Relaxed surfaces of YTaB4 (Pbam)

Miller indices refer to the conventional cell with roughly a = 6.1 Å, b = 11.8 Å, c = 3.7 Å. A slab's termination, or an adsorbate's site, needn't be the most stable one. Unless it was free, the lattice is the bulk crystal's, which may come from another functional.

A (211) slab (80 B, 20 Ta and 20 Y atoms), relaxed in r2SCAN:
120
Lattice="9.4411 0 0 2.7104 12.1427 0 0 0 25.6531" pbc="T T F"
B 0.07 0.02 7.925
Ta 2.406 0.409 7.915
B 3.862 5.973 7.863
Ta 6.054 6.571 7.869
B 8.088 7.722 7.915
Y 7.197 1.183 8.007
B 4.402 1.552 7.99
B 8.329 6.08 7.968
Y 10.925 7.22 7.986
B 7.356 12.028 7.958
B 3.413 9.173 8.191
B 9.241 3.192 8.295
Y 2.526 3.514 8.449
B 4.19 7.726 8.524
Y 6.258 9.643 8.504
Ta 10.863 10.342 8.544
B 0.541 1.659 8.621
B 3.762 10.802 8.632
Ta 7.193 4.205 8.66
B 4.913 4.752 8.702
B 9.425 4.872 8.725
B 8.941 9.021 8.688
B 8.58 11.032 8.718
B 5.263 2.874 8.8
B 1.85 1.253 10.024
B 10.613 5.429 10.041
B 5.853 5.646 10.048
B 5.502 7.421 9.991
B 4.826 11.527 10.015
Ta 3.487 6.093 10.067
B 9.627 11.695 10.094
Ta 9.283 0.007 10.196
B 10.206 8.729 10.191
B 6.555 2.699 10.342
Y 4.511 0.758 10.421
Y 8.234 6.809 10.389
B 10.931 7.19 10.753
Y 3.533 9.169 10.816
Ta 8.223 9.909 10.826
B 7.299 1.168 10.876
Y 9.255 3.055 10.854
Ta 4.574 3.815 10.902
B 10.58 10.355 10.906
B 2.203 4.271 11.004
B 6.863 4.476 10.994
B 2.572 2.485 11.12
B 6.222 8.645 11.067
B 5.904 10.542 11.07
B 2.755 6.972 12.212
B 8.567 0.819 12.322
B 3.133 5.186 12.29
B 11.569 11.052 12.295
B 7.907 4.961 12.392
Ta 10.205 5.625 12.412
B 6.914 11.227 12.418
B 7.48 8.301 12.49
Ta 9.291 11.681 12.469
Y 1.819 0.307 12.632
B 3.848 2.272 12.581
Y 5.527 6.38 12.593
Y 10.242 8.695 13.021
Y 6.534 2.622 13.06
B 8.212 6.73 13.072
B 4.58 0.701 13.163
Ta 1.855 3.377 13.241
Ta 5.48 9.463 13.184
B 7.857 9.917 13.235
B 4.154 4.04 13.262
B 3.493 8.183 13.331
B 9.305 2.03 13.441
B 8.927 3.816 13.363
B 3.202 10.093 13.358
B 9.489 6.517 14.533
B 5.839 0.357 14.587
B 9.858 4.73 14.65
B 8.867 10.602 14.583
B 5.197 4.526 14.659
B 4.191 10.789 14.747
Ta 7.486 5.187 14.751
Y 2.805 5.947 14.799
B 4.762 7.834 14.777
Ta 6.548 11.236 14.827
Y 11.238 11.976 14.837
B 1.13 1.812 14.9
Y 7.55 8.244 15.232
Y 3.826 2.193 15.264
B 5.506 6.303 15.311
B 1.855 0.273 15.462
Ta 2.778 8.994 15.457
Ta 8.574 2.909 15.586
B 6.207 3.355 15.605
B 1.447 3.572 15.612
B 10.21 7.749 15.629
B 5.144 9.449 15.559
B 9.945 9.617 15.638
B 6.558 1.581 15.663
B 2.635 4.13 16.928
B 6.798 6.128 16.853
B 6.191 10.113 16.935
B 7.148 4.25 16.951
Ta 4.867 4.797 16.993
B 2.079 7.343 17.032
B 11.009 10.342 17.022
B 5.83 12.123 16.965
B 7.87 1.276 17.129
Ta 3.908 10.802 17.109
Y 8.513 11.501 17.149
Y 9.535 5.488 17.204
B 2.819 5.81 17.358
B 11.358 11.971 17.462
Y 4.864 7.819 17.647
B 3.973 1.28 17.738
Y 1.136 1.782 17.668
B 3.731 2.922 17.685
B 7.659 7.45 17.663
Ta 9.655 8.593 17.738
B 2.55 8.982 17.728
B 7.415 9.117 17.695
Ta 6.007 2.431 17.784
B 8.199 3.029 17.79

A (041) slab (80 B, 20 Ta and 20 Y atoms), relaxed in r2SCAN:
120
Lattice="6.1607 0 0 0 18.6203 0 0 0 25.5913" pbc="T T F"
B 5.42 4.707 7.883
Ta 5.37 7.071 7.866
B 0.058 9.216 7.934
B 4.519 9.2 7.917
B 3.822 14.017 7.883
Ta 3.871 16.381 7.866
B 3.022 18.526 7.934
B 4.722 18.51 7.917
Y 3.851 2.621 7.957
Y 5.39 11.931 7.957
B 2.282 4.888 8.207
B 0.798 14.198 8.207
Ta 0.819 3.09 8.527
B 3.869 5.422 8.544
Y 2.297 7.753 8.482
Ta 2.261 12.4 8.527
B 5.372 14.732 8.544
Y 0.783 17.063 8.482
B 0.727 5.481 8.64
B 2.353 14.791 8.64
B 5.912 0.93 8.695
B 1.845 0.977 8.682
B 3.329 10.24 8.695
B 1.236 10.287 8.682
B 0.137 6.642 10.008
B 4.387 6.639 9.95
B 4.854 15.949 9.95
B 2.943 15.952 10.008
B 5.429 2.069 10.053
B 3.812 11.379 10.053
B 2.265 2.196 10.21
Ta 5.332 4.479 10.154
B 0.816 11.506 10.21
Ta 3.909 13.789 10.154
Y 5.405 9.211 10.37
Y 3.836 18.521 10.37
Ta 0.809 0.415 10.808
B 3.88 2.685 10.785
Y 2.287 4.979 10.806
Ta 2.271 9.725 10.808
B 5.361 11.995 10.785
Y 0.793 14.289 10.806
B 0.714 2.814 10.891
B 2.367 12.124 10.891
B 3.244 7.529 11.026
B 5.997 16.839 11.026
B 1.285 7.561 11.068
B 1.795 16.871 11.068
B 4.339 3.875 12.228
B 4.902 13.185 12.228
B 0.154 3.909 12.272
B 2.926 13.22 12.272
Ta 5.346 1.739 12.424
B 3.787 8.632 12.375
Ta 3.895 11.049 12.424
B 5.455 17.942 12.375
B 0.826 8.758 12.501
B 2.254 18.068 12.501
Y 5.377 6.485 12.586
Y 3.864 15.795 12.586
Y 2.296 2.206 13.005
Y 0.784 11.516 13.005
B 5.334 9.243 13.09
B 3.907 18.553 13.09
B 0.706 0.059 13.216
Ta 2.265 6.952 13.167
B 2.374 9.369 13.216
Ta 0.815 16.262 13.167
B 3.234 4.781 13.32
B 6.007 14.091 13.32
B 1.259 4.815 13.363
B 1.821 14.125 13.363
B 4.365 1.129 14.523
B 4.876 10.439 14.523
B 0.163 1.162 14.565
B 2.917 10.472 14.565
B 3.794 5.876 14.7
B 5.447 15.187 14.7
Y 5.367 3.711 14.786
B 0.8 6.005 14.807
Ta 3.889 8.276 14.783
Y 3.874 13.021 14.786
B 2.28 15.315 14.807
Ta 5.352 17.586 14.783
Y 0.756 8.789 15.221
Y 2.325 18.099 15.221
Ta 2.251 4.212 15.437
B 5.345 6.494 15.382
Ta 0.829 13.522 15.437
B 3.896 15.804 15.382
B 2.348 6.622 15.539
B 0.732 15.932 15.539
B 3.218 2.048 15.583
B 1.307 2.051 15.641
B 1.774 11.362 15.641
B 6.024 11.358 15.583
B 4.925 7.714 16.909
B 2.832 7.76 16.896
B 4.316 17.024 16.909
B 0.248 17.07 16.896
B 3.807 3.209 16.952
B 0.789 3.268 17.047
B 5.434 12.52 16.952
B 2.292 12.579 17.047
Y 5.378 0.938 17.109
Ta 3.9 5.6 17.065
Y 3.863 10.248 17.109
Ta 5.341 14.91 17.065
B 5.362 3.802 17.384
B 3.879 13.112 17.384
Y 0.771 6.07 17.635
Y 2.309 15.38 17.635
Ta 2.29 1.619 17.725
B 2.339 3.984 17.708
B 1.641 8.801 17.674
B 6.102 8.785 17.658
Ta 0.79 10.929 17.725
B 0.741 13.294 17.708
B 1.439 18.111 17.674
B 3.139 18.095 17.658

A (141) slab (80 B, 20 Ta and 20 Y atoms), relaxed in r2SCAN with the first 45 atoms held:
120
Lattice="7.1239 0 0 0.0603 17.1785 0 0 0 25.6114" pbc="T T F"
B 2.074 15.601 10.845
Ta 2.818 0.692 10.893
B 1.889 4.384 10.968
Y 4.657 5.071 11.016
B 0.734 16.819 10.989
B 4.553 2.341 11.077
B 6.93 6.599 11.524
B 5.522 7.705 11.494
B 0.775 11.962 11.942
Y 0.671 9.233 12.002
B 4.654 14.663 12.03
B 3.439 9.92 12.05
Ta 2.51 13.611 12.125
B 3.315 15.881 12.174
B 2.386 5.379 12.417
Y 5.525 0.091 12.534
B 1.067 0.772 12.492
B 5.527 2.91 12.483
Ta 3.378 7.571 12.541
Ta 0.154 4.505 12.623
Y 5.131 11.985 12.63
B 1.145 6.697 12.747
B 5.128 9.165 12.681
B 2.464 11.304 12.672
B 0.277 13.373 12.99
Ta 1.082 15.643 13.039
B 0.093 2.156 13.114
B 6.062 14.591 13.134
B 2.757 0.113 13.222
Y 2.861 2.843 13.162
B 3.726 5.477 13.64
B 5.134 4.37 13.67
Y 5.999 7.005 14.148
B 6.103 9.734 14.087
B 1.643 7.692 14.196
B 2.858 12.435 14.175
Ta 0.714 11.383 14.27
B 1.519 13.653 14.319
B 3.731 0.682 14.629
B 0.59 3.151 14.563
B 6.456 15.722 14.638
Ta 1.582 5.343 14.687
Y 3.789 15.041 14.68
Ta 5.482 2.277 14.769
Y 3.335 9.757 14.775
Y 4.348 13.706 7.784
B 4.434 16.329 7.756
Ta 5.987 0.739 7.854
B 0.884 1.883 7.993
B 7.023 14.212 8.032
B 6.727 2.945 8.079
Y 1.929 4.585 8.241
B 5.88 9.773 8.22
Ta 6.873 11.869 8.228
B 2.086 7.347 8.284
Ta 3.694 8.884 8.317
Y 1.603 16.386 8.318
B 4.639 5.148 8.446
B 6.097 15.669 8.392
B 4.729 11.101 8.475
B 1.369 13.549 8.546
B 3.826 0.627 8.673
Ta 4.519 2.876 8.732
B 2.411 1.881 8.829
B 3.789 6.608 8.826
Y 6.5 7.323 8.813
B 6.227 4.451 8.933
B 1.614 8.852 9.403
B 0.167 9.899 9.4
B 2.538 14.177 9.778
Y 2.457 11.466 9.884
B 5.255 12.132 9.915
B 6.46 16.881 9.918
B 5.054 0.924 10.035
Ta 4.302 15.833 9.95
B 0.197 5.11 10.314
B 4.195 7.616 10.28
B 2.843 2.995 10.376
Ta 5.156 9.793 10.401
Y 0.168 2.322 10.47
Ta 1.942 6.709 10.468
B 6.922 11.385 10.53
B 4.268 13.522 10.524
B 2.943 8.927 10.602
Y 6.893 14.206 10.567
B 0.685 9.073 14.803
B 6.453 4.445 14.903
B 3.326 6.95 14.862
B 5.594 11.14 15.137
Y 1.047 0.624 15.172
Ta 6.413 13.412 15.222
B 4.247 12.359 15.262
B 5.446 17.115 15.252
B 1.044 15.044 15.387
B 3.37 2.195 15.747
B 1.924 3.251 15.745
B 4.426 7.613 16.242
B 6.886 5.466 16.341
B 1.117 10.182 16.345
Y 4.146 4.746 16.361
Ta 6.128 9.19 16.444
B 6.823 11.435 16.491
B 6.025 6.916 16.728
B 5.894 0.997 16.81
B 4.61 13.571 16.778
B 2.157 15.647 16.767
B 4.72 2.296 16.936
Ta 6.995 3.117 16.892
B 1.43 4.695 16.862
Y 1.584 7.474 16.926
Y 1.973 12.817 16.86
Ta 3.703 0.214 16.968
B 3.93 9.11 17.131
B 2.64 10.169 17.214
B 3.736 15.021 17.176
Ta 4.666 11.32 17.332
B 6.281 12.904 17.412
Y 6.357 15.54 17.441
B 0.252 0.831 17.6
B 1.501 16.992 17.56

A (110) slab (32 B, 8 Ta and 8 Y atoms), relaxed in r2SCAN:
48
Lattice="3.577 0 0 0 13.4146 0 0 0 26.0486" pbc="T T F"
B 1.788 5.468 7.848
Y 0 7.585 7.771
B 1.788 3.788 8.143
B 1.788 9.445 8.562
Ta 0 4.777 8.971
Y 0 1.586 9.091
B 1.788 11.135 9.337
B 1.788 13.008 9.27
B 1.788 6.399 9.446
B 1.788 8.124 9.793
B 1.788 3.396 9.907
Ta 0 9.694 9.92
Ta 0 12.27 10.428
B 1.788 5.085 10.698
B 1.788 0.358 10.904
B 1.788 2.116 11.202
B 1.788 10.773 11.195
Ta 0 3.706 11.47
Y 0 6.913 11.503
B 1.788 8.989 11.501
B 1.788 12.323 12.137
B 1.788 4.949 12.483
Y 0 0.89 12.911
B 1.788 3.074 12.916
B 1.788 8.243 13.132
Y 0 10.427 13.138
B 1.788 6.369 13.565
B 1.788 12.409 13.912
B 1.788 2.328 14.548
Y 0 4.405 14.545
Ta 0 7.611 14.578
B 1.788 9.201 14.847
B 1.788 0.545 14.854
B 1.788 10.959 15.145
B 1.788 6.232 15.35
Ta 0 12.462 15.621
Ta 0 1.624 16.129
B 1.788 7.922 16.142
B 1.788 3.194 16.256
B 1.788 4.918 16.603
B 1.788 0.182 16.712
B 1.788 11.724 16.779
Y 0 9.732 16.957
Ta 0 6.54 17.078
B 1.788 1.872 17.487
B 1.788 7.529 17.906
B 1.788 5.85 18.201
Y 0 3.732 18.277

A (131) slab (80 B, 20 Ta and 20 Y atoms), relaxed in r2SCAN with the first 42 atoms held:
120
Lattice="7.1239 0 0 -1.7357 15.1036 0 0 0 27.4147" pbc="T T F"
B 1.602 9.806 11.662
B 5.235 13.168 11.711
B 6.349 5.529 11.824
Y 2.467 12.482 11.761
Ta 4.614 3.87 11.877
Y 1.539 0.191 11.991
B 2.47 2.843 12.121
B 4.26 14.627 12.13
B 3.809 1.617 12.151
B -0.2 12.511 12.443
Ta 5.174 10.913 12.531
B 4.182 8.726 12.72
B 2.941 10.077 12.859
Ta 1.95 7.89 13.047
B 0.2 6.292 13.136
B 5.05 2.083 13.427
B 2.863 4.176 13.449
B 6.389 0.856 13.458
Y 0.197 3.508 13.587
Ta 2.51 14.933 13.701
Y 4.657 6.321 13.817
B 0.775 13.274 13.754
B 1.889 5.635 13.867
B 5.522 8.997 13.916
B -0.194 7.906 14.103
Y 0.671 10.581 14.202
B 3.439 11.268 14.152
Ta 2.818 1.97 14.318
B 4.553 3.628 14.265
Y 5.131 13.394 14.432
B 0.674 0.942 14.561
B 2.464 12.726 14.571
B 0.277 14.82 14.592
B 5.128 10.611 14.884
Ta 3.378 9.012 14.972
B 2.386 6.825 15.16
B 1.145 8.176 15.299
Ta 0.154 5.989 15.488
B 5.527 4.391 15.576
B 3.254 0.182 15.868
B 1.067 2.276 15.889
B 2.858 14.059 15.898
Ta 1.268 14.349 7.644
B 0.525 12.413 7.962
B -0.687 13.736 8.078
Ta 5.438 11.55 8.191
B 3.821 10.06 8.34
Y 3.73 7.355 8.699
Ta 0.686 3.531 8.841
B 2.698 4.677 8.838
B 1.418 5.741 8.787
B -0.683 7.941 8.868
Y 1.168 10.093 8.901
B 6.201 1.948 8.995
B 5.587 9.412 9.02
B 1.952 12.782 9.123
B 3.395 11.734 9.249
Y 4.248 14.407 9.299
B -0.069 15.024 9.337
Ta 6.331 5.747 9.439
B 0.909 7.326 9.437
Y 3.378 2.089 9.526
B 0.705 1.401 9.719
B 5.637 3.514 9.68
B 4.226 4.779 9.662
B 1.564 14.386 10
Ta -0.18 12.79 10.123
B -1.144 10.627 10.302
B 4.725 11.97 10.427
Ta 3.741 9.771 10.6
B 2.001 8.165 10.681
B 1.082 2.76 11.032
B -0.266 3.988 10.989
B 4.652 6.08 11.042
Ta 6.04 1.725 11.238
Y 1.97 5.417 11.237
B 4.296 0.069 11.305
B 3.692 7.526 11.433
Y -0.667 8.235 11.451
B 0.199 10.896 11.485
Y 5.524 1.594 15.953
Y 2.852 4.413 16.19
B -1.035 11.369 16.215
Ta 0.706 13.024 16.18
B 0.068 3.736 16.293
B 3.736 7.098 16.356
B 5.134 5.974 16.524
Y 5.982 8.674 16.565
B 1.643 9.371 16.579
B 2.761 1.729 16.739
Ta 1.011 0.075 16.803
Y 3.356 11.475 16.785
B 0.675 10.816 16.99
B 5.588 12.917 17.03
B 4.243 14.136 16.975
B 3.311 8.695 17.397
B 0.608 4.916 17.523
Ta 1.574 7.096 17.459
B -0.652 6.289 17.648
B 3.849 2.56 17.974
Ta 5.531 4.125 18.039
B 6.31 0.427 18.292
B -0.319 13.39 18.345
B 1.093 12.128 18.375
B 5.426 1.895 18.472
Y 1.961 14.819 18.485
B 4.4 9.568 18.608
Ta -1.023 11.151 18.579
Y 0.997 2.5 18.728
B 3.37 4.191 18.721
B 1.954 5.105 18.664
B -0.281 7.473 18.898
Y 4.229 6.713 19.002
B -0.864 14.988 19.039
B 0.296 5.753 19.054
B 5.986 8.908 19.174
Y 1.532 9.631 19.248
B 3.901 11.173 19.248
B 2.627 12.239 19.188
Ta 4.647 13.393 19.166

A (201) slab (80 B, 20 Ta and 20 Y atoms), relaxed in r2SCAN:
120
Lattice="9.4411 0 0 0 11.9163 0 0 0 26.7547" pbc="T T F"
B 5.35 8.183 7.956
B 0.63 9.691 7.956
Ta 3.333 7.047 8.116
Y 8.202 7.703 8.131
Y 3.481 10.172 8.131
Ta 8.053 10.827 8.116
B 1.151 6.457 8.226
B 5.871 11.417 8.226
B 5.604 6.577 8.298
B 0.884 11.297 8.298
B 1.444 8.285 8.503
B 6.165 9.589 8.503
Y 4.536 1.76 9.242
B 1.82 2.141 9.17
B 6.541 3.817 9.17
Y 9.257 4.199 9.242
B 1.994 0.412 9.27
B 6.917 0.538 9.287
Ta 9.21 1.082 9.338
Ta 4.489 4.877 9.338
B 2.196 5.42 9.287
B 6.714 5.546 9.27
B 7.323 2.398 9.759
B 2.603 3.56 9.759
B 2.784 8.284 10.038
B 7.504 9.59 10.038
B 3.142 6.55 10.429
Ta 0.781 6.995 10.373
Ta 5.501 10.879 10.373
B 7.862 11.325 10.429
B 7.908 6.335 10.474
Y 5.518 7.751 10.547
Y 0.798 10.124 10.547
B 3.187 11.539 10.474
B 8.225 8.193 10.852
B 3.505 9.682 10.852
B 8.572 2.25 11.271
B 3.851 3.708 11.271
B 8.877 0.377 11.579
B 4.217 0.576 11.631
Ta 6.588 1.045 11.62
Ta 1.867 4.914 11.62
B 8.937 5.382 11.631
B 4.156 5.581 11.579
Y 1.823 1.792 11.71
Y 6.543 4.167 11.71
B 4.594 2.306 12.089
B 9.315 3.652 12.089
B 0.049 8.256 12.33
B 4.769 9.618 12.33
B 0.427 6.525 12.728
B 5.147 11.349 12.728
Ta 7.493 6.979 12.755
Y 2.813 7.753 12.796
Y 7.534 10.121 12.796
Ta 2.773 10.895 12.755
B 5.195 6.328 12.861
B 0.475 11.547 12.861
B 5.506 8.201 13.194
B 0.785 9.674 13.194
B 5.854 2.243 13.56
B 1.134 3.716 13.56
B 6.165 0.369 13.893
B 1.444 5.589 13.893
B 1.492 0.567 14.027
Ta 3.867 1.021 13.999
Y 8.547 1.795 13.959
Y 3.826 4.163 13.959
Ta 8.588 4.937 13.999
B 6.213 5.391 14.027
B 1.87 2.298 14.425
B 6.591 3.66 14.425
B 6.766 8.264 14.665
B 2.045 9.61 14.665
Y 0.097 7.75 15.045
Y 4.817 10.125 15.045
B 7.143 6.535 15.124
Ta 4.773 7.003 15.134
Ta 0.052 10.872 15.134
B 2.423 11.34 15.124
B 2.483 6.336 15.175
B 7.204 11.539 15.175
B 2.788 8.209 15.483
B 7.509 9.666 15.483
B 3.135 2.235 15.903
B 7.856 3.723 15.903
Y 5.842 1.793 16.207
Y 1.121 4.165 16.207
B 3.452 0.377 16.281
B 8.219 0.592 16.326
B 3.498 5.366 16.326
B 8.173 5.581 16.281
Ta 1.138 1.037 16.382
Ta 5.859 4.921 16.382
B 8.576 2.326 16.717
B 3.856 3.632 16.717
B 4.037 8.357 16.995
B 8.757 9.518 16.995
Ta 2.15 7.04 17.416
Ta 6.871 10.835 17.416
B 9.366 6.37 17.485
B 4.443 6.496 17.468
Y 6.824 7.718 17.512
Y 2.103 10.157 17.512
B 9.164 11.378 17.468
B 4.646 11.504 17.485
B 0.099 8.099 17.584
B 4.819 9.775 17.584
B 0.475 2.327 18.252
B 5.195 3.631 18.252
B 0.768 0.499 18.528
B 5.756 0.619 18.457
B 1.035 5.339 18.457
B 5.489 5.459 18.528
Ta 8.028 1.089 18.639
Y 3.158 1.744 18.624
Y 7.879 4.214 18.624
Ta 3.307 4.869 18.639
B 6.01 2.225 18.799
B 1.289 3.733 18.799

A (221) slab (80 B, 20 Ta and 20 Y atoms), relaxed in r2SCAN with the first 46 atoms held:
120
Lattice="9.4411 0 0 -4.0202 12.7981 0 0 0 26.1979" pbc="T T F"
Y 0.803 7.081 11.169
Ta -0.162 10.127 11.159
B 1.837 11.404 11.208
B 3.493 6.53 11.364
Ta 5.492 7.806 11.413
Y 4.526 10.853 11.403
B -1.587 8.232 11.582
B 3.196 8.394 11.725
B -2.884 12.779 11.747
B 5.206 2.69 11.997
B 0.423 2.905 12.002
B -2.149 11.157 12.028
Ta 7.502 3.333 12.168
B 0.048 4.679 12.229
Y 3.826 0.253 12.264
Y 2.814 4.031 12.481
B 2.572 12.403 12.516
Ta 8.579 0.951 12.578
B 6.217 1.379 12.743
B 1.433 1.594 12.749
B 4.768 5.925 12.717
B 5.503 4.303 12.999
B -0.577 8.688 13.021
B 4.207 8.85 13.163
Y -1.907 6.229 13.343
Ta -2.872 9.276 13.332
B -0.874 10.552 13.381
B 0.783 5.678 13.537
Ta 2.781 6.955 13.587
Y 1.816 10.001 13.576
B 5.143 7.381 13.756
B 0.486 7.543 13.898
B 3.847 11.927 13.92
B 2.496 1.838 14.17
B 7.153 2.054 14.176
B 4.582 10.305 14.201
Ta 4.791 2.481 14.341
B 6.778 3.827 14.402
Y -2.905 12.199 14.437
Y 0.103 3.18 14.655
B -0.139 11.552 14.69
Ta 5.868 0.1 14.751
B 3.506 0.527 14.916
B 8.164 0.743 14.922
B 2.058 5.074 14.891
B 2.793 3.452 15.172
B 1.13 4.417 7.755
B 5.643 4.539 7.892
Ta 3.35 5.014 7.86
Y -0.178 2.006 7.954
Y -1.255 5.656 8.119
B 5.341 6.183 8.13
Ta 4.466 2.552 8.24
B 2.58 1.327 8.298
B 2.212 3.089 8.372
B 6.651 3.323 8.548
B 0.706 7.55 8.629
B 1.475 6.053 8.697
B 4.675 10.445 8.884
B 0.095 10.546 8.917
Ta 2.403 10.962 8.937
Y 3.554 7.969 9.023
B 6.216 7.322 9.119
Ta -1.283 8.644 9.221
Y -2.207 11.723 9.167
B 4.426 12.115 9.172
B 1.068 9.086 9.346
B 5.875 9.305 9.504
B 3.853 0.825 9.644
B 7.893 3.543 9.8
B 3.153 3.76 9.858
B 0.543 11.996 9.914
Ta 0.777 4.194 9.97
Y 6.557 1.103 10.124
B 2.794 5.514 10.086
B 9.265 0.449 10.31
Ta 1.853 1.788 10.386
Y 5.51 4.869 10.4
B -0.512 2.237 10.55
B 4.148 2.443 10.595
B -1.953 6.771 10.56
B -1.212 5.163 10.831
B 2.127 9.564 10.847
B -2.525 9.698 10.98
B 6.164 7.825 15.212
Y 4.819 5.39 15.414
B 1.485 7.976 15.35
Ta 3.887 8.435 15.487
Y -0.886 9.105 15.623
B 5.828 9.749 15.557
B 7.496 4.829 15.721
Ta 0.068 6.098 15.79
B 2.423 6.521 15.939
B 1.171 11.053 16.005
B 7.217 6.662 16.065
B 1.86 9.432 16.324
B -0.082 1.024 16.35
B 4.448 1.167 16.378
Ta 2.156 1.67 16.543
B 4.092 3.024 16.607
Y 3.746 11.321 16.701
Y 6.813 2.34 16.84
B -2.845 10.84 16.82
B -3.034 12.542 16.913
B -0.632 4.181 17.043
Ta -0.702 11.986 16.978
B 1.441 12.614 16.972
B 0.142 2.624 17.1
B 3.451 6.949 17.381
B -1.152 7.115 17.583
B 3.057 8.784 17.585
B 4.934 4.18 17.66
Y 2.142 4.557 17.704
Ta 1.156 7.657 17.736
B -1.794 10.023 17.837
Ta 6.924 5.292 17.934
Y 5.736 8.221 17.88
B -0.173 5.68 18.013
B 4.687 5.823 17.988
B -1.044 8.694 18.157

A (201) slab (80 B, 20 Ta and 20 Y atoms), relaxed in r2SCAN:
120
Lattice="9.4411 0 0 0 11.9163 0 0 0 26.56" pbc="T T F"
B 1.684 2.146 7.951
B 6.404 3.812 7.951
Ta 9.127 1.016 8.087
Y 4.491 1.83 8.056
Y 9.212 4.128 8.056
Ta 4.406 4.942 8.087
B 1.931 0.506 8.23
B 6.793 0.61 8.165
B 2.073 5.348 8.165
B 6.651 5.452 8.23
B 7.224 2.339 8.52
B 2.504 3.619 8.52
B 2.733 8.222 8.99
B 7.454 9.652 8.99
B 3.063 6.54 9.124
Ta 0.727 6.994 9.113
Ta 5.447 10.88 9.113
B 7.784 11.334 9.124
B 7.868 6.268 9.183
Y 5.574 7.699 9.186
Y 0.853 10.176 9.186
B 3.147 11.606 9.183
B 8.269 8.29 9.56
B 3.549 9.584 9.56
B 8.569 2.231 9.998
B 3.848 3.727 9.998
B 8.843 0.399 10.339
B 4.123 5.559 10.339
B 4.201 0.582 10.391
Ta 6.571 1.041 10.404
Ta 1.85 4.917 10.404
B 8.921 5.376 10.391
Y 1.799 1.835 10.48
Y 6.52 4.123 10.48
B 4.577 2.311 10.843
B 9.297 3.647 10.843
B 0.072 8.266 11.046
B 4.793 9.609 11.046
B 0.437 6.537 11.439
Ta 7.518 6.989 11.448
Ta 2.797 10.886 11.448
B 5.157 11.337 11.439
B 5.204 6.326 11.553
Y 2.837 7.726 11.565
Y 7.557 10.148 11.565
B 0.483 11.548 11.553
B 5.52 8.196 11.896
B 0.8 9.679 11.896
B 5.859 2.241 12.331
B 1.139 3.717 12.331
B 6.147 0.37 12.668
Ta 3.865 1.024 12.727
Y 8.547 1.806 12.737
Y 3.826 4.152 12.737
Ta 8.586 4.934 12.727
B 1.426 5.589 12.668
B 1.496 0.566 12.757
B 6.216 5.393 12.757
B 1.871 2.305 13.202
B 6.592 3.653 13.202
B 6.779 8.263 13.358
B 2.058 9.611 13.358
B 7.154 6.524 13.803
Ta 4.785 6.982 13.833
Y 0.103 7.764 13.823
Y 4.824 10.11 13.823
Ta 0.064 10.893 13.833
B 2.434 11.351 13.803
B 2.503 6.328 13.892
B 7.223 11.547 13.892
B 2.79 8.199 14.229
B 7.511 9.675 14.229
B 3.129 2.238 14.664
B 7.85 3.721 14.664
B 3.446 0.368 15.007
Y 5.813 1.768 14.995
Y 1.093 4.19 14.995
B 8.166 5.59 15.007
B 8.213 0.579 15.121
Ta 1.132 1.03 15.112
Ta 5.853 4.928 15.112
B 3.492 5.379 15.121
B 8.578 2.308 15.514
B 3.857 3.651 15.514
B 4.073 8.269 15.717
B 8.794 9.605 15.717
Y 6.851 7.793 16.08
Y 2.13 10.081 16.08
B 9.248 6.357 16.221
B 4.449 6.54 16.169
Ta 2.079 6.999 16.156
Ta 6.799 10.876 16.156
B 9.169 11.334 16.169
B 4.527 11.517 16.221
B 0.081 8.19 16.562
B 4.801 9.685 16.562
B 0.38 2.332 17
B 5.101 3.626 17
B 0.782 0.31 17.377
B 5.587 0.582 17.436
Ta 7.923 1.036 17.447
Y 3.076 1.741 17.374
Y 7.797 4.217 17.374
Ta 3.202 4.922 17.447
B 0.866 5.376 17.436
B 5.502 5.648 17.377
B 5.917 2.264 17.57
B 1.196 3.694 17.57
B 1.425 8.297 18.04
B 6.146 9.577 18.04
B 6.719 6.464 18.329
B 1.998 11.41 18.329
B 1.856 6.569 18.395
B 6.577 11.306 18.395
Ta 8.964 6.974 18.473
Y 4.159 7.788 18.504
Y 8.879 10.086 18.504
Ta 4.244 10.9 18.473
B 6.966 8.104 18.609
B 2.245 9.771 18.609

A (010) slab (16 B, 4 Ta and 4 Y atoms), relaxed in r2SCAN:
24
Lattice="3.577 0 0 0 6.1607 0 0 0 25.8774" pbc="T T F"
B 1.788 0.019 7.776
B 1.788 1.722 7.847
Y 0 3.817 8.213
Ta 0 0.814 8.803
B 1.788 5.427 9.392
B 1.788 2.27 9.631
B 1.788 3.883 10.323
B 1.788 0.712 10.568
Ta 0 5.344 10.979
Y 0 2.296 11.743
B 1.788 4.356 12.203
B 1.788 0.142 12.28
B 1.788 3.222 13.598
B 1.788 1.276 13.675
Y 0 5.376 14.135
Ta 0 2.264 14.898
B 1.788 3.793 15.309
B 1.788 0.803 15.554
B 1.788 5.351 16.247
B 1.788 2.347 16.485
Ta 0 3.895 17.074
Y 0 0.737 17.665
B 1.788 4.803 18.03
B 1.788 3.099 18.102
